Relaxed structures from a DFT study of the aqueous cleavage of the Si-O bond of Si(OH)3-OB(OH)2 (a cluster model of borosilicate glass) by acid hydrolysis with H3O⁺; 3 further explicit waters

They can include metastable forms and fragments. Learned potentials proposed many of the starting structures.

The reactants' complex (1 B, 14 H, 10 O and 1 Si atoms, charge +1, singlet), relaxed in B3LYP-D4 in a continuum of water:
26
pbc="F F F"
O 1.894 1.005 1.192
B 1.631 0.994 -0.166
O 2.286 1.837 -0.998
O 0.706 0.074 -0.582
Si -0.761 -0.286 -1.142
O -0.743 -0.004 -2.756
O -1.947 0.61 -0.496
O -0.911 -1.886 -0.79
O 1.418 1.607 -3.539
O 0.146 -2.674 1.636
O 0.276 -0.39 2.71
O -2.117 0.577 2.238
H 2.559 1.647 1.484
H 2.009 1.756 -1.951
H -1.57 0.048 -3.259
H -2.076 0.599 0.484
H -1.725 -2.353 -1.036
H 0.929 0.168 2.182
H 0.641 1.019 -3.412
H 2.023 1.106 -4.109
H -0.203 -2.501 0.73
H 1.014 -3.089 1.51
H 0.26 -1.343 2.282
H -0.643 0.009 2.572
H -2.82 0.01 2.598
H -2.278 1.458 2.618

The products' complex (1 B, 14 H, 10 O and 1 Si atoms, charge +1, singlet), relaxed in B3LYP-D4 in a continuum of water:
26
pbc="F F F"
O 2.533 -1.733 2.255
B 1.279 -1.375 1.859
O 0.545 -0.487 2.617
O 0.735 -1.864 0.694
Si -1.953 0.735 0.137
O -3.404 1.258 0.657
O -1.836 1.187 -1.43
O -1.771 -0.894 0.209
O 1.681 -0.546 -1.457
O -0.277 -0.408 -3.07
O -0.701 1.331 0.998
O 1.66 1.773 -0.418
H 2.961 -2.371 1.665
H 0.995 -0.186 3.422
H -3.619 1.228 1.602
H -2.206 2.03 -1.735
H -2.445 -1.487 -0.156
H 1.391 -1.145 -0.713
H 0.903 -0.513 -2.146
H 1.736 0.403 -1.039
H -0.893 0.217 -2.621
H -0.04 0.013 -3.912
H -0.3 0.757 1.697
H -0.206 -1.598 0.549
H 2.387 1.933 0.205
H 0.843 1.74 0.131

An intermediate (1 B, 14 H, 10 O and 1 Si atoms, charge +1, singlet), relaxed in B3LYP-D4 in a continuum of water:
26
pbc="F F F"
O -2.781 2.192 2.039
B -1.817 2.002 1.095
O -1.377 2.989 0.279
O -1.287 0.707 1.001
Si 0.132 -0.185 -0.124
O -1.026 -1.212 -0.673
O 0.297 1.289 -0.859
O 0.966 -0.481 1.26
O 1.014 -1.696 -3.53
O 1.371 -1.037 -1.074
O -2.32 -0.993 2.635
O 3.885 -0.7 -0.674
H -3.116 3.102 2.068
H -0.681 2.634 -0.321
H -1.95 -0.99 -0.486
H 0.961 1.369 -1.56
H 0.67 -0.038 2.067
H 0.637 -0.971 -4.054
H -1.702 0.054 1.67
H 0.38 -2.426 -3.621
H 1.208 -1.291 -2.05
H 2.366 -0.892 -0.9
H -1.809 -1.818 2.656
H -2.318 -0.673 3.552
H 4.188 -1.166 0.123
H 4.11 0.232 -0.519

An intermediate (1 B, 14 H, 10 O and 1 Si atoms, charge +1, singlet), relaxed in B3LYP-D4 in a continuum of water:
26
pbc="F F F"
O -2.742 2.215 2.088
B -1.798 2.02 1.125
O -1.342 3.013 0.325
O -1.304 0.714 0.994
Si 0.124 -0.17 -0.125
O -1.013 -1.244 -0.629
O 0.234 1.285 -0.905
O 0.985 -0.407 1.254
O 1.021 -1.716 -3.511
O 1.374 -1.013 -1.067
O -2.359 -0.995 2.604
O 3.887 -0.681 -0.661
H -3.054 3.132 2.14
H -0.675 2.65 -0.302
H -1.941 -1.038 -0.451
H 0.902 1.369 -1.602
H 0.675 0.034 2.058
H 0.633 -1.004 -4.046
H -1.727 0.055 1.652
H 0.396 -2.456 -3.591
H 1.214 -1.285 -2.038
H 2.368 -0.866 -0.89
H -2.038 -1.893 2.42
H -2.119 -0.828 3.53
H 4.181 -1.141 0.143
H 4.118 0.251 -0.514
